Relaxed structures from a DFT study of an adatom of O on free-standing monolayer WS2 (2H) under 4% biaxial tension

They can include metastable forms and reference structures, such as a clean host or a free molecule. Learned potentials proposed many of the starting structures, and made any amorphous part.

A slab (OS72W36, charge +2, net moment 2 μB), relaxed in r2SCAN+rVV10:
109
Lattice="19.7807 0 0 -9.8903 17.1306 0 0 0 19" pbc="T T F"
S 0.006 1.93 7.302
S 3.303 1.907 7.328
S 6.597 1.901 7.328
S 9.89 1.901 7.329
S 13.182 1.908 7.327
S 16.476 1.93 7.3
S -1.649 4.762 7.325
S 1.651 4.772 7.327
S 4.949 4.765 7.327
S 8.242 4.757 7.326
S 11.536 4.764 7.327
S 14.833 4.769 7.325
S -3.297 7.617 7.327
S 0.001 7.619 7.327
S 3.297 7.62 7.327
S 6.592 7.614 7.327
S 9.893 7.612 7.326
S 13.187 7.616 7.328
S -4.942 10.468 7.328
S -1.649 10.465 7.327
S 1.645 10.47 7.329
S 4.943 10.463 7.323
S 8.243 10.461 7.324
S 11.543 10.463 7.322
S -6.587 13.317 7.326
S -3.293 13.319 7.328
S -0.001 13.319 7.33
S 3.289 13.317 7.328
S 6.574 13.303 7.304
S 9.911 13.302 7.302
S -8.219 16.17 7.306
S -4.931 16.176 7.327
S -1.646 16.171 7.325
S 1.639 16.178 7.326
S 4.922 16.171 7.308
S 8.239 16.171 7.354
W 0.049 0.034 8.812
W 16.436 0.036 8.816
W 1.651 2.86 8.84
W 4.952 2.865 8.846
W 8.243 2.855 8.848
W 11.536 2.866 8.847
W 14.832 2.862 8.841
W 18.13 2.851 8.836
W -3.298 5.717 8.847
W 0.002 5.719 8.847
W 3.296 5.717 8.848
W 6.597 5.71 8.848
W 9.887 5.709 8.848
W 13.189 5.713 8.849
W 4.945 8.567 8.849
W 8.245 8.56 8.847
W 11.539 8.568 8.848
W 3.301 11.415 8.848
W 6.588 11.419 8.842
W 9.897 11.415 8.841
W 13.187 11.415 8.847
W 8.245 14.211 8.816
W -8.239 14.268 8.838
W -4.938 14.277 8.847
W 1.644 14.281 8.849
W 4.939 14.268 8.84
W -6.594 17.125 8.84
W -3.287 17.125 8.848
W -0.005 17.127 8.849
W 3.298 17.124 8.842
W -4.946 8.565 8.85
W -1.648 8.565 8.85
W 1.649 8.567 8.85
W -3.294 11.417 8.85
W -0.005 11.417 8.851
W -1.647 14.272 8.85
S 8.239 16.164 10.232
S 0.001 1.901 10.357
S 3.299 1.904 10.356
S 6.595 1.901 10.367
S 9.891 1.902 10.368
S 13.186 1.905 10.36
S 16.481 1.903 10.362
S -1.648 4.75 10.362
S 1.649 4.765 10.363
S 4.948 4.763 10.368
S 8.242 4.757 10.371
S 11.537 4.762 10.369
S 14.836 4.763 10.366
S -3.297 7.614 10.372
S 0 7.616 10.372
S 3.298 7.618 10.371
S 6.593 7.615 10.369
S 9.892 7.613 10.369
S 13.186 7.616 10.37
S -4.944 10.47 10.371
S -1.649 10.465 10.374
S 1.647 10.471 10.371
S 4.948 10.467 10.371
S 8.243 10.466 10.362
S 11.538 10.468 10.37
S -6.596 13.323 10.364
S -3.295 13.32 10.371
S 0.001 13.32 10.371
S 3.298 13.322 10.365
S 6.596 13.319 10.363
S 9.889 13.318 10.363
S -8.245 16.18 10.355
S -4.939 16.177 10.364
S -1.646 16.172 10.374
S 1.645 16.18 10.368
S 4.947 16.181 10.358
O 8.251 16.174 11.7

A slab (OS72W36, charge +1, net moment 1 μB), relaxed in r2SCAN+rVV10:
109
Lattice="19.7807 0 0 -9.8903 17.1306 0 0 0 19" pbc="T T F"
S 3.323 1.918 7.783
S 6.615 1.911 7.761
S 9.905 1.91 7.767
S 13.202 1.909 7.801
S -1.647 4.724 7.836
S 14.848 4.75 7.814
S 1.654 4.781 7.78
S 4.963 4.772 7.761
S 8.262 4.769 7.767
S 11.555 4.765 7.786
S -3.301 7.601 7.803
S -0.012 7.606 7.785
S 3.293 7.619 7.763
S 6.607 7.622 7.767
S 9.905 7.624 7.786
S 13.192 7.615 7.802
S -4.957 10.47 7.803
S -1.664 10.459 7.785
S 1.631 10.46 7.77
S 4.929 10.457 7.767
S 8.255 10.478 7.801
S 11.538 10.483 7.814
S -6.622 13.341 7.836
S -3.309 13.316 7.785
S -0.016 13.312 7.77
S 3.278 13.312 7.785
S 6.562 13.308 7.812
S -4.922 16.171 7.78
S -1.645 16.172 7.763
S 1.631 16.17 7.767
S 4.916 16.158 7.812
S 0.032 1.896 7.868
S 16.496 1.878 7.858
S 9.875 13.346 7.858
S -8.232 16.209 7.868
S 8.292 16.207 8.107
W 3.367 0.016 9.321
W 6.617 0.006 9.286
W 9.884 0.001 9.285
W 1.698 2.906 9.32
W 4.979 2.874 9.286
W 8.257 2.862 9.284
W 11.54 2.859 9.303
W 14.842 2.855 9.346
W -3.296 5.708 9.336
W 0.01 5.718 9.319
W 3.315 5.726 9.287
W 6.608 5.718 9.284
W 9.901 5.715 9.3
W 13.192 5.71 9.322
W -4.944 8.565 9.323
W -1.652 8.561 9.312
W 1.643 8.562 9.293
W 4.943 8.558 9.285
W 8.246 8.563 9.303
W 11.542 8.569 9.322
W -6.594 11.421 9.336
W -3.301 11.418 9.312
W -0.012 11.413 9.296
W 3.275 11.401 9.294
W 6.562 11.384 9.308
W 9.894 11.425 9.346
W -4.933 14.279 9.319
W -1.653 14.271 9.293
W 1.622 14.266 9.294
W 4.904 14.251 9.327
W 3.25 17.121 9.308
W -1.627 2.844 9.391
W 8.169 14.166 9.405
W -8.241 14.299 9.391
W 6.463 17.121 9.405
W 0.158 0.09 9.495
S 3.362 1.94 10.827
S 6.62 1.915 10.806
S 9.888 1.904 10.811
S 13.163 1.901 10.836
S 1.689 4.807 10.831
S 4.969 4.774 10.806
S 8.249 4.762 10.809
S 11.535 4.758 10.829
S -3.294 7.619 10.845
S 0.005 7.622 10.83
S 3.302 7.618 10.81
S 6.594 7.61 10.812
S 9.889 7.61 10.829
S 13.188 7.613 10.842
S 4.915 10.435 10.819
S 8.229 10.448 10.836
S -4.939 10.468 10.845
S -1.65 10.467 10.828
S 1.634 10.458 10.817
S -3.286 13.323 10.83
S -0.016 13.315 10.817
S 3.25 13.296 10.824
S -4.882 16.189 10.831
S -1.641 16.18 10.81
S 1.604 16.168 10.819
S 16.471 1.9 10.898
S 0.114 2.045 10.904
S -1.636 4.779 10.863
S 14.831 4.764 10.857
S 11.542 10.461 10.857
S 6.5 13.21 10.875
S -6.569 13.323 10.863
S 9.882 13.313 10.898
S -8.061 16.206 10.904
S 4.801 16.154 10.875
S 7.726 15.881 11.113
O 9.093 16.669 11.239

A slab (OS72W36, charge +1, net moment 1 μB), relaxed in r2SCAN+rVV10:
109
Lattice="19.7807 0 0 -9.8903 17.1306 0 0 0 19" pbc="T T F"
S 0.006 1.93 7.298
S 3.3 1.905 7.319
S 6.595 1.903 7.322
S 9.889 1.903 7.322
S 13.184 1.905 7.319
S 16.478 1.93 7.299
S -1.649 4.766 7.321
S 1.651 4.766 7.319
S 4.946 4.759 7.322
S 8.242 4.758 7.323
S 11.538 4.759 7.322
S 14.833 4.766 7.32
S -3.297 7.615 7.325
S 0 7.616 7.325
S 3.296 7.613 7.324
S 6.593 7.612 7.322
S 9.891 7.612 7.323
S 13.188 7.613 7.325
S -4.943 10.466 7.325
S -1.649 10.468 7.327
S 1.646 10.466 7.324
S 4.94 10.462 7.319
S 8.242 10.464 7.319
S 11.544 10.462 7.32
S -6.586 13.319 7.321
S -3.295 13.321 7.324
S -0.002 13.321 7.324
S 3.29 13.319 7.32
S 6.574 13.305 7.298
S 9.911 13.304 7.299
S -8.215 16.17 7.298
S -4.937 16.176 7.319
S -1.648 16.177 7.324
S 1.64 16.176 7.319
S 4.92 16.17 7.298
S 8.242 16.179 7.342
W 0.046 0.026 8.807
W 6.595 0 8.843
W 9.89 0 8.843
W 16.439 0.026 8.808
W -1.648 2.856 8.833
W 1.647 2.862 8.835
W 4.947 2.855 8.841
W 8.242 2.854 8.843
W 11.537 2.855 8.841
W 14.837 2.861 8.835
W -3.299 5.712 8.843
W 0.002 5.712 8.843
W 3.298 5.71 8.843
W 6.593 5.71 8.843
W 9.89 5.709 8.843
W 13.186 5.71 8.844
W -4.945 8.565 8.846
W -1.649 8.565 8.847
W 1.648 8.565 8.846
W 4.945 8.564 8.843
W 8.242 8.563 8.841
W 11.539 8.564 8.844
W -6.592 11.417 8.843
W -3.297 11.42 8.846
W 0 11.42 8.846
W 3.295 11.417 8.842
W 6.587 11.417 8.835
W 9.897 11.417 8.835
W 8.242 14.222 8.808
W -8.241 14.274 8.832
W -4.942 14.275 8.843
W -1.648 14.274 8.845
W 1.645 14.275 8.842
W 4.944 14.274 8.832
W -6.588 17.125 8.835
W 3.292 17.125 8.835
S 8.244 16.179 10.231
S 0.002 1.9 10.352
S 3.296 1.902 10.356
S 6.593 1.903 10.363
S 9.891 1.903 10.363
S 13.188 1.902 10.356
S 16.482 1.9 10.353
S -1.648 4.754 10.359
S 1.649 4.758 10.363
S 4.946 4.757 10.363
S 8.242 4.758 10.363
S 11.538 4.757 10.363
S 14.835 4.758 10.363
S -3.297 7.612 10.367
S 0 7.612 10.366
S 3.298 7.613 10.364
S 6.594 7.613 10.363
S 9.889 7.613 10.363
S 13.186 7.612 10.365
S -4.946 10.468 10.367
S -1.648 10.468 10.367
S 1.649 10.468 10.366
S 4.945 10.468 10.362
S 8.242 10.47 10.356
S 11.539 10.468 10.363
S -6.597 13.325 10.359
S -3.297 13.323 10.366
S 0.001 13.323 10.365
S 3.3 13.325 10.358
S 6.597 13.323 10.352
S 9.888 13.323 10.352
S -8.243 16.181 10.352
S -4.945 16.178 10.362
S -1.648 16.179 10.364
S 1.648 16.178 10.362
S 4.947 16.181 10.352
O 8.246 16.181 11.702

A slab (OS72W36), relaxed in r2SCAN+rVV10:
109
Lattice="19.7807 0 0 -9.8903 17.1306 0 0 0 19" pbc="T T F"
S 0.006 1.929 7.295
S 3.3 1.905 7.313
S 6.595 1.903 7.315
S 9.889 1.903 7.315
S 13.184 1.905 7.313
S 16.479 1.928 7.295
S -1.648 4.766 7.315
S 1.651 4.766 7.313
S 4.946 4.759 7.315
S 8.242 4.758 7.316
S 11.538 4.759 7.315
S 14.834 4.766 7.313
S -3.296 7.616 7.317
S 0 7.616 7.317
S 3.296 7.614 7.317
S 6.593 7.612 7.315
S 9.891 7.612 7.315
S 13.188 7.614 7.317
S -4.942 10.467 7.317
S -1.648 10.468 7.319
S 1.646 10.467 7.317
S 4.94 10.463 7.313
S 8.242 10.465 7.313
S 11.544 10.462 7.313
S -6.586 13.319 7.315
S -3.294 13.322 7.317
S -0.002 13.322 7.317
S 3.29 13.319 7.315
S 6.575 13.306 7.295
S 9.91 13.306 7.295
S -8.217 16.17 7.295
S -4.937 16.176 7.313
S -1.648 16.177 7.317
S 1.641 16.176 7.313
S 4.921 16.17 7.295
S 8.242 16.179 7.336
W 0.045 0.025 8.808
W 6.595 0 8.838
W 9.889 0 8.838
W 16.44 0.025 8.808
W -1.648 2.857 8.83
W 1.647 2.862 8.831
W 4.947 2.856 8.836
W 8.242 2.854 8.838
W 11.537 2.856 8.836
W 14.837 2.862 8.831
W -3.298 5.713 8.838
W 0.002 5.713 8.838
W 3.298 5.711 8.838
W 6.594 5.71 8.838
W 9.891 5.71 8.838
W 13.186 5.71 8.838
W -4.944 8.565 8.84
W -1.648 8.565 8.841
W 1.648 8.565 8.84
W 4.945 8.564 8.838
W 8.242 8.563 8.836
W 11.539 8.564 8.838
W -6.591 11.417 8.838
W -3.296 11.42 8.841
W 0 11.42 8.841
W 3.295 11.417 8.838
W 6.587 11.418 8.831
W 9.898 11.418 8.831
W 8.242 14.225 8.808
W -8.239 14.274 8.83
W -4.941 14.275 8.838
W -1.648 14.274 8.84
W 1.645 14.275 8.838
W 4.943 14.274 8.83
W -6.588 17.125 8.831
W 3.292 17.125 8.831
S 8.243 16.179 10.231
S 0.003 1.903 10.352
S 3.297 1.903 10.354
S 6.594 1.904 10.36
S 9.891 1.904 10.36
S 13.188 1.902 10.354
S 16.482 1.903 10.352
S -1.648 4.757 10.357
S 1.649 4.759 10.36
S 4.946 4.757 10.36
S 8.242 4.758 10.36
S 11.538 4.757 10.36
S 14.835 4.759 10.36
S -3.297 7.613 10.363
S 0 7.613 10.363
S 3.298 7.613 10.361
S 6.595 7.613 10.36
S 9.89 7.613 10.36
S 13.187 7.613 10.361
S -4.945 10.468 10.363
S -1.648 10.468 10.363
S 1.648 10.468 10.363
S 4.945 10.467 10.36
S 8.242 10.469 10.354
S 11.54 10.467 10.36
S -6.594 13.324 10.356
S -3.296 13.323 10.363
S 0 13.323 10.363
S 3.298 13.324 10.356
S 6.595 13.322 10.352
S 9.889 13.322 10.351
S -8.241 16.18 10.352
S -4.943 16.178 10.36
S -1.648 16.179 10.361
S 1.647 16.178 10.36
S 4.945 16.18 10.352
O 8.245 16.179 11.705

A slab (OS72W36), relaxed in r2SCAN+rVV10:
109
Lattice="19.7807 0 0 -9.8903 17.1306 0 0 0 19" pbc="T T F"
S 6.58 1.895 7.811
S 9.891 1.896 7.797
S 13.202 1.895 7.81
S 4.943 4.739 7.796
S 8.24 4.738 7.78
S 11.542 4.738 7.78
S 14.839 4.739 7.796
S -1.644 4.788 7.808
S 1.646 4.789 7.808
S -3.297 7.629 7.76
S 0.001 7.631 7.779
S 3.298 7.63 7.76
S 6.593 7.595 7.76
S 9.891 7.589 7.759
S 13.189 7.595 7.76
S 8.239 10.446 7.754
S 11.543 10.446 7.754
S -4.938 10.467 7.756
S -1.646 10.486 7.762
S 1.647 10.486 7.762
S 4.939 10.468 7.756
S -6.577 13.308 7.776
S -3.297 13.338 7.779
S 0.001 13.341 7.778
S 3.299 13.338 7.779
S 6.578 13.308 7.775
S 9.891 13.295 7.78
S -4.977 16.194 7.833
S -1.657 16.188 7.797
S 1.658 16.188 7.797
S 4.978 16.194 7.832
S 3.268 1.903 7.857
S 16.513 1.903 7.857
S -8.264 16.156 7.867
S 8.266 16.156 7.867
S 0.001 1.842 8.1
W 4.944 2.848 9.345
W 8.24 2.848 9.319
W 11.542 2.848 9.318
W 14.838 2.848 9.345
W 6.598 5.705 9.299
W 9.891 5.697 9.295
W 13.184 5.705 9.299
W -3.31 5.752 9.305
W 0.001 5.755 9.325
W 3.312 5.752 9.305
W 8.242 8.547 9.278
W 11.54 8.547 9.278
W -4.948 8.569 9.279
W -1.653 8.591 9.289
W 1.654 8.591 9.289
W 4.95 8.569 9.279
W -3.295 11.425 9.288
W 0.001 11.432 9.29
W 3.296 11.425 9.287
W 6.589 11.395 9.282
W 9.891 11.381 9.282
W 13.193 11.395 9.282
W 8.223 14.207 9.32
W 11.56 14.206 9.32
W -4.942 14.262 9.316
W -1.649 14.279 9.307
W 1.65 14.279 9.307
W 4.943 14.262 9.316
W -3.298 17.128 9.334
W 0.001 17.127 9.319
W 3.299 17.128 9.334
W -1.706 2.969 9.405
W 1.707 2.971 9.406
W -6.613 17.117 9.393
W 6.614 17.117 9.392
W 9.892 16.946 9.499
S 9.891 1.901 10.84
S 4.957 4.779 10.835
S 8.245 4.76 10.826
S 11.537 4.76 10.826
S 14.825 4.779 10.834
S 6.596 7.614 10.807
S 9.891 7.604 10.805
S 13.186 7.613 10.807
S -3.309 7.655 10.815
S 0.001 7.667 10.822
S 3.31 7.655 10.815
S 8.24 10.438 10.802
S 11.542 10.438 10.802
S -4.942 10.46 10.806
S -1.649 10.485 10.813
S 1.65 10.485 10.813
S 4.943 10.46 10.806
S 9.891 13.247 10.827
S -6.57 13.262 10.83
S -3.29 13.313 10.827
S 0.001 13.324 10.824
S 3.292 13.313 10.827
S 6.571 13.262 10.829
S -1.644 16.171 10.844
S 1.645 16.171 10.843
S 3.302 1.914 10.901
S 6.603 1.902 10.857
S 13.179 1.902 10.856
S 16.479 1.914 10.901
S -1.699 4.894 10.875
S 1.7 4.895 10.875
S -8.174 16.007 10.908
S 8.175 16.008 10.908
S -4.931 16.155 10.865
S 4.932 16.155 10.865
S 0 2.5 11.113
O 0.006 0.922 11.246

A slab (OS72W36), relaxed in HSE06:
109
Lattice="19.7116 0 0 -9.8558 17.0708 0 0 0 19" pbc="T T F"
S 0.006 1.922 7.301
S 3.289 1.899 7.318
S 6.572 1.897 7.32
S 9.855 1.897 7.321
S 13.138 1.898 7.319
S 16.421 1.922 7.302
S -1.642 4.749 7.32
S 4.929 4.743 7.32
S 8.213 4.742 7.322
S 11.498 4.743 7.32
S 1.645 4.75 7.318
S 14.782 4.75 7.318
S -3.285 7.59 7.323
S 0 7.59 7.323
S 3.284 7.588 7.322
S 6.57 7.586 7.32
S 9.857 7.586 7.32
S 13.143 7.588 7.322
S -4.925 10.431 7.323
S -1.642 10.432 7.325
S 1.64 10.431 7.323
S 4.922 10.426 7.318
S 8.213 10.428 7.318
S 11.505 10.426 7.318
S -6.564 13.273 7.32
S -3.282 13.275 7.323
S -0.002 13.276 7.323
S 3.279 13.274 7.32
S 6.552 13.26 7.301
S 9.875 13.26 7.301
S -8.188 16.115 7.301
S -4.919 16.12 7.318
S -1.642 16.121 7.323
S 1.635 16.12 7.318
S 4.904 16.115 7.302
S 8.213 16.122 7.345
W 0.043 0.024 8.811
W 6.572 0 8.839
W 9.855 0 8.839
W 16.384 0.025 8.811
W -1.642 2.847 8.83
W 4.93 2.846 8.837
W 8.213 2.845 8.838
W 11.497 2.846 8.837
W 1.642 2.853 8.831
W 14.785 2.853 8.832
W -3.287 5.694 8.838
W 0.002 5.694 8.838
W 3.286 5.691 8.839
W 6.571 5.69 8.838
W 9.856 5.69 8.838
W 13.14 5.691 8.839
W -4.927 8.536 8.841
W -1.642 8.536 8.842
W 1.642 8.536 8.841
W 4.928 8.534 8.839
W 8.213 8.533 8.837
W 11.499 8.534 8.838
W -6.568 11.377 8.838
W -3.285 11.38 8.842
W 0 11.38 8.842
W 3.283 11.377 8.839
W 6.563 11.378 8.831
W 9.864 11.377 8.831
W -8.211 14.225 8.83
W -4.924 14.225 8.838
W -1.642 14.225 8.841
W 1.639 14.225 8.839
W 4.927 14.225 8.83
W 8.213 14.176 8.811
W -6.564 17.066 8.831
W 3.279 17.066 8.832
S 8.214 16.122 10.233
S 0.004 1.899 10.347
S 3.285 1.896 10.349
S 13.142 1.896 10.349
S 16.423 1.899 10.348
S 8.214 10.433 10.349
S 6.571 13.273 10.347
S 9.856 13.273 10.347
S -8.209 16.125 10.347
S 4.925 16.125 10.348
S 6.571 1.897 10.356
S 9.856 1.897 10.356
S -1.642 4.74 10.352
S 1.644 4.744 10.355
S 4.929 4.741 10.356
S 8.213 4.742 10.356
S 11.498 4.741 10.356
S 14.783 4.744 10.355
S -3.285 7.587 10.359
S 0 7.587 10.359
S 3.286 7.587 10.357
S 6.572 7.587 10.356
S 9.855 7.587 10.356
S 13.141 7.587 10.357
S -4.928 10.432 10.359
S -1.642 10.432 10.359
S 1.643 10.432 10.359
S 4.927 10.431 10.355
S 11.5 10.431 10.355
S -6.571 13.278 10.352
S -3.285 13.277 10.359
S 0 13.277 10.359
S 3.287 13.278 10.352
S -4.926 16.122 10.355
S -1.642 16.123 10.357
S 1.641 16.122 10.355
O 8.214 16.122 11.699

A slab (OS72W36, charge -1, net moment 1 μB), relaxed in r2SCAN+rVV10:
109
Lattice="19.7807 0 0 -9.8903 17.1306 0 0 0 19" pbc="T T F"
S 6.579 1.896 7.822
S 9.891 1.898 7.808
S 13.203 1.895 7.821
S 4.941 4.741 7.808
S 8.24 4.738 7.793
S 11.543 4.738 7.792
S 14.84 4.74 7.808
S -1.644 4.793 7.817
S 1.646 4.796 7.816
S -3.296 7.631 7.771
S 0 7.635 7.79
S 3.298 7.633 7.77
S 6.593 7.594 7.772
S 9.891 7.588 7.771
S 13.189 7.593 7.772
S 8.238 10.442 7.765
S 11.544 10.442 7.765
S -4.936 10.466 7.766
S -1.646 10.487 7.774
S 1.647 10.488 7.773
S 4.937 10.467 7.766
S -6.575 13.304 7.785
S -3.295 13.337 7.79
S 0.001 13.342 7.789
S 3.297 13.338 7.789
S 6.576 13.305 7.783
S 9.89 13.29 7.787
S -4.974 16.193 7.841
S -1.655 16.188 7.808
S 1.658 16.188 7.808
S 4.976 16.194 7.841
S 3.267 1.901 7.869
S 16.515 1.902 7.867
S -8.26 16.149 7.872
S 8.261 16.15 7.871
S 0.001 1.844 8.122
W 8.24 2.849 9.327
W 11.543 2.849 9.327
W 6.597 5.704 9.308
W 9.891 5.696 9.305
W 13.186 5.704 9.309
W -3.309 5.756 9.314
W 0.001 5.757 9.333
W 3.31 5.759 9.313
W 8.242 8.545 9.287
W 11.541 8.545 9.287
W -4.947 8.568 9.289
W -1.654 8.593 9.298
W 1.655 8.593 9.298
W 4.949 8.57 9.288
W -3.295 11.424 9.296
W 0.001 11.434 9.299
W 3.296 11.425 9.296
W 6.586 11.393 9.289
W 9.891 11.378 9.289
W 13.196 11.393 9.289
W 8.221 14.202 9.323
W 11.559 14.201 9.324
W -4.94 14.262 9.323
W -1.647 14.279 9.316
W 1.649 14.279 9.316
W 4.943 14.261 9.323
W -3.298 17.126 9.342
W 0.001 17.128 9.328
W 3.3 17.127 9.342
W 4.941 2.849 9.353
W 14.84 2.848 9.353
W -1.712 2.98 9.415
W 1.712 2.985 9.415
W -6.61 17.11 9.397
W 6.613 17.113 9.397
W 9.891 16.935 9.498
S 9.891 1.901 10.846
S 4.953 4.78 10.84
S 8.244 4.759 10.833
S 11.538 4.759 10.834
S 14.828 4.779 10.841
S 6.596 7.613 10.814
S 9.891 7.604 10.812
S 13.186 7.612 10.814
S -3.308 7.657 10.822
S 0 7.671 10.828
S 3.31 7.659 10.822
S 8.239 10.437 10.807
S 11.543 10.437 10.808
S -4.941 10.46 10.812
S -1.649 10.486 10.819
S 1.65 10.487 10.819
S 4.942 10.461 10.812
S 9.89 13.246 10.828
S -6.57 13.26 10.832
S -3.289 13.313 10.833
S 0.001 13.325 10.831
S 3.292 13.313 10.832
S 6.571 13.26 10.833
S -1.643 16.171 10.849
S 1.646 16.172 10.849
S 3.3 1.91 10.904
S 6.601 1.902 10.861
S 13.18 1.901 10.862
S 16.48 1.911 10.906
S -1.698 4.9 10.884
S 1.7 4.903 10.883
S -8.173 16.002 10.907
S 8.174 16.003 10.907
S -4.93 16.154 10.87
S 4.932 16.155 10.869
S 0.001 2.504 11.113
O 0.007 0.923 11.235

A slab (OS72W36, charge -1, net moment 1 μB), relaxed in r2SCAN+rVV10:
109
Lattice="19.7807 0 0 -9.8903 17.1306 0 0 0 19" pbc="T T F"
S 0.005 1.928 7.296
S 3.3 1.904 7.312
S 6.596 1.903 7.312
S 9.889 1.903 7.313
S 13.184 1.903 7.312
S 16.48 1.928 7.296
S -1.648 4.766 7.313
S 1.651 4.765 7.311
S 4.946 4.76 7.312
S 8.242 4.758 7.313
S 11.539 4.759 7.312
S 14.833 4.765 7.312
S -3.296 7.616 7.314
S 0 7.617 7.314
S 3.296 7.614 7.314
S 6.594 7.613 7.312
S 9.891 7.613 7.312
S 13.188 7.613 7.314
S -4.943 10.468 7.314
S -1.648 10.468 7.315
S 1.647 10.468 7.314
S 4.94 10.464 7.311
S 8.242 10.465 7.312
S 11.545 10.463 7.311
S -6.587 13.319 7.313
S -3.294 13.322 7.314
S -0.002 13.322 7.314
S 3.291 13.319 7.314
S 6.575 13.307 7.296
S 9.909 13.307 7.296
S -8.217 16.17 7.296
S -4.937 16.177 7.311
S -1.648 16.177 7.314
S 1.642 16.176 7.311
S 4.922 16.17 7.296
S 8.242 16.177 7.341
W 0.046 0.025 8.807
W 6.596 0 8.833
W 9.889 0 8.833
W 16.439 0.025 8.808
W -1.648 2.859 8.827
W 1.648 2.861 8.827
W 4.947 2.856 8.831
W 8.242 2.855 8.832
W 11.537 2.856 8.831
W 14.837 2.861 8.828
W -3.298 5.714 8.833
W 0.002 5.714 8.833
W 3.298 5.711 8.833
W 6.594 5.71 8.832
W 9.891 5.71 8.832
W 13.186 5.711 8.833
W -4.944 8.566 8.834
W -1.648 8.566 8.835
W 1.648 8.566 8.834
W 4.945 8.564 8.833
W 8.242 8.563 8.831
W 11.539 8.564 8.833
W -6.591 11.417 8.833
W -3.296 11.42 8.835
W 0 11.42 8.835
W 3.295 11.417 8.833
W 6.587 11.418 8.828
W 9.898 11.418 8.828
W 8.242 14.222 8.809
W -8.239 14.273 8.827
W -4.941 14.275 8.833
W -1.648 14.274 8.835
W 1.645 14.275 8.833
W 4.944 14.274 8.827
W -6.587 17.125 8.827
W 3.291 17.125 8.828
S 8.243 16.179 10.227
S 0.002 1.905 10.346
S 3.297 1.902 10.346
S 13.187 1.902 10.347
S 16.482 1.905 10.346
S -1.648 4.759 10.349
S 8.242 10.468 10.347
S -6.593 13.323 10.349
S 3.297 13.323 10.35
S 6.594 13.32 10.347
S 9.891 13.321 10.347
S -8.238 16.18 10.346
S 4.942 16.18 10.347
S 6.595 1.904 10.352
S 9.89 1.904 10.352
S 1.65 4.76 10.351
S 4.946 4.758 10.352
S 8.242 4.758 10.351
S 11.539 4.758 10.352
S 14.835 4.761 10.352
S -3.296 7.614 10.354
S 0 7.615 10.354
S 3.297 7.613 10.353
S 6.595 7.613 10.352
S 9.89 7.613 10.352
S 13.187 7.613 10.353
S -4.944 10.468 10.355
S -1.648 10.468 10.355
S 1.649 10.468 10.355
S 4.944 10.467 10.353
S 11.541 10.467 10.352
S -3.295 13.323 10.354
S 0 13.323 10.355
S -4.942 16.178 10.352
S -1.648 16.178 10.353
S 1.646 16.178 10.353
O 8.244 16.179 11.704

A slab (OS72W36, charge -2, net moment 2 μB), relaxed in r2SCAN+rVV10:
109
Lattice="19.7807 0 0 -9.8903 17.1306 0 0 0 19" pbc="T T F"
S 6.577 1.894 7.826
S 9.89 1.896 7.811
S 13.203 1.894 7.826
S 4.94 4.739 7.811
S 8.239 4.736 7.796
S 11.541 4.736 7.796
S 14.84 4.739 7.811
S -1.645 4.798 7.82
S 1.644 4.798 7.82
S -3.297 7.634 7.773
S 0 7.638 7.792
S 3.297 7.634 7.773
S 6.591 7.593 7.775
S 9.89 7.585 7.773
S 13.189 7.593 7.775
S 8.238 10.442 7.768
S 11.542 10.442 7.768
S -4.938 10.466 7.768
S -1.647 10.489 7.776
S 1.646 10.489 7.776
S 4.937 10.466 7.768
S -6.575 13.303 7.788
S -3.296 13.337 7.792
S 0 13.342 7.791
S 3.296 13.337 7.793
S 6.574 13.303 7.788
S 9.89 13.288 7.792
S -4.975 16.191 7.845
S -1.657 16.188 7.812
S 1.656 16.188 7.812
S 4.974 16.191 7.845
S 3.264 1.899 7.873
S 16.516 1.898 7.873
S -8.259 16.145 7.877
S 8.259 16.145 7.877
S 0 1.834 8.142
W 8.24 2.846 9.328
W 11.54 2.846 9.328
W 6.595 5.702 9.309
W 9.89 5.695 9.305
W 13.185 5.702 9.309
W -3.31 5.758 9.313
W 0 5.763 9.333
W 3.309 5.758 9.313
W 8.241 8.544 9.287
W 11.539 8.544 9.287
W -4.949 8.57 9.288
W -1.654 8.595 9.297
W 1.653 8.595 9.297
W 4.948 8.57 9.288
W -3.296 11.425 9.296
W 0 11.435 9.299
W 3.296 11.425 9.296
W 6.585 11.391 9.29
W 9.89 11.377 9.29
W 13.195 11.392 9.29
W 8.22 14.198 9.327
W 11.56 14.198 9.327
W -4.941 14.26 9.325
W -1.648 14.278 9.317
W 1.647 14.278 9.317
W 4.94 14.26 9.325
W -3.3 17.125 9.343
W 0 17.128 9.329
W 3.299 17.125 9.343
W 4.94 2.849 9.354
W 14.84 2.849 9.354
W -1.715 2.988 9.417
W 1.714 2.988 9.417
W -6.612 17.105 9.4
W 6.612 17.105 9.4
W 9.89 16.913 9.507
S 9.89 1.899 10.846
S 4.952 4.779 10.839
S 8.243 4.758 10.831
S 11.537 4.758 10.831
S 14.828 4.779 10.839
S 6.594 7.612 10.811
S 9.89 7.601 10.81
S 13.186 7.612 10.811
S -3.31 7.66 10.819
S 0 7.674 10.826
S 3.309 7.659 10.819
S 8.238 10.435 10.806
S 11.542 10.435 10.806
S -4.942 10.459 10.81
S -1.649 10.488 10.816
S 1.649 10.488 10.816
S 4.942 10.459 10.81
S 9.89 13.243 10.829
S -6.569 13.257 10.832
S -3.29 13.312 10.831
S 0 13.324 10.83
S 3.289 13.312 10.831
S 6.568 13.257 10.832
S -1.644 16.171 10.847
S 1.643 16.171 10.847
S 3.3 1.909 10.903
S 6.599 1.901 10.86
S 13.18 1.901 10.86
S 16.48 1.909 10.903
S -1.698 4.907 10.882
S 1.697 4.906 10.882
S -8.169 15.995 10.913
S 8.168 15.995 10.913
S -4.929 16.151 10.87
S 4.929 16.151 10.87
S 0 2.501 11.109
O -0.001 0.919 11.232
